Relaxed point defects in GeAg3O4 (P-43n)

Each is one defect in a periodic cell, named by the atoms that it adds and removes. Nearby atoms may have rearranged, and its site needn't be the most stable one. Unless it was free, the lattice is the bulk crystal's, which may come from another functional.

One O vacancy (Ag24Ge8O31, net moment 5.1 μB), relaxed in r2SCAN:
63
Lattice="6.0283 -6.0283 -6.0283 6.0283 6.0283 -6.0283 6.0283 6.0283 6.0283" pbc="T T T"
Ag 10.736 0 -8.956
O 8.046 2.066 -8.041
Ag 12.086 2.993 -7.29
O 7.048 -0.987 -7.009
O 11.075 1.02 -7.015
Ag 9.021 -1.262 -5.999
Ag 9.028 1.691 -6.002
Ag 15.127 4.35 -6.008
Ag 9.128 4.708 -6.028
O 6.98 1.018 -4.966
O 11.07 5.047 -5.008
O 5.112 5.094 -4.92
Ag 5.996 3.022 -4.664
Ag 6.054 -3.251 -4.39
Ag 12.083 3 -4.338
O 7.887 -2.095 -4.054
O 4.051 1.939 -4.019
O 10.044 2.018 -3.963
O 7.981 4.039 -4.048
O 14.122 4.016 -4.01
Ag 7.667 6.054 -3.251
Ag 4.444 -0.018 -3.043
Ag 7.445 -0.037 -3.035
Ag 10.379 0.02 -2.957
Ge 3.044 2.969 -2.975
Ge 8.997 3.054 -2.984
Ag 10.794 6.058 -3.036
Ag 13.747 6.054 -3.029
O 4.103 -1.966 -2.067
O 8.002 7.887 -2.095
O 7.967 2.009 -1.978
O 9.989 4.103 -1.966
O 4.063 3.961 -1.925
Ag 12.077 9.099 -1.678
Ag 6.01 2.986 -1.585
Ag 12.057 3.1 -1.32
O 7.039 -1.035 -1.054
O 4.991 1.013 -1.097
O 7.041 4.931 -1.038
O 11.003 7.039 -1.035
O 1.108 -0.916 -0.934
O 11.122 1.108 -0.916
Ge 6.03 0.02 -0.057
Ag 9.05 1.365 -0.032
Ag 2.778 1.639 0.025
Ag 9.014 4.444 -0.018
Ge 6.049 5.971 0.001
Ge 12 6.03 0.02
Ag 9.021 7.445 -0.037
Ge 0.075 0.075 0.075
O 7.046 1.062 0.952
O 4.993 4.974 1.011
O 10.959 4.991 1.013
O 7.09 6.98 1.018
Ag 5.992 2.993 1.417
O 3.933 1.974 1.859
O 8.037 4.051 1.939
O 10.067 1.98 1.952
Ge 2.964 2.964 2.964
Ge 9.082 3.044 2.969
Ag 7.393 5.996 3.022
O 3.983 3.983 3.983
O 8.009 7.981 4.039
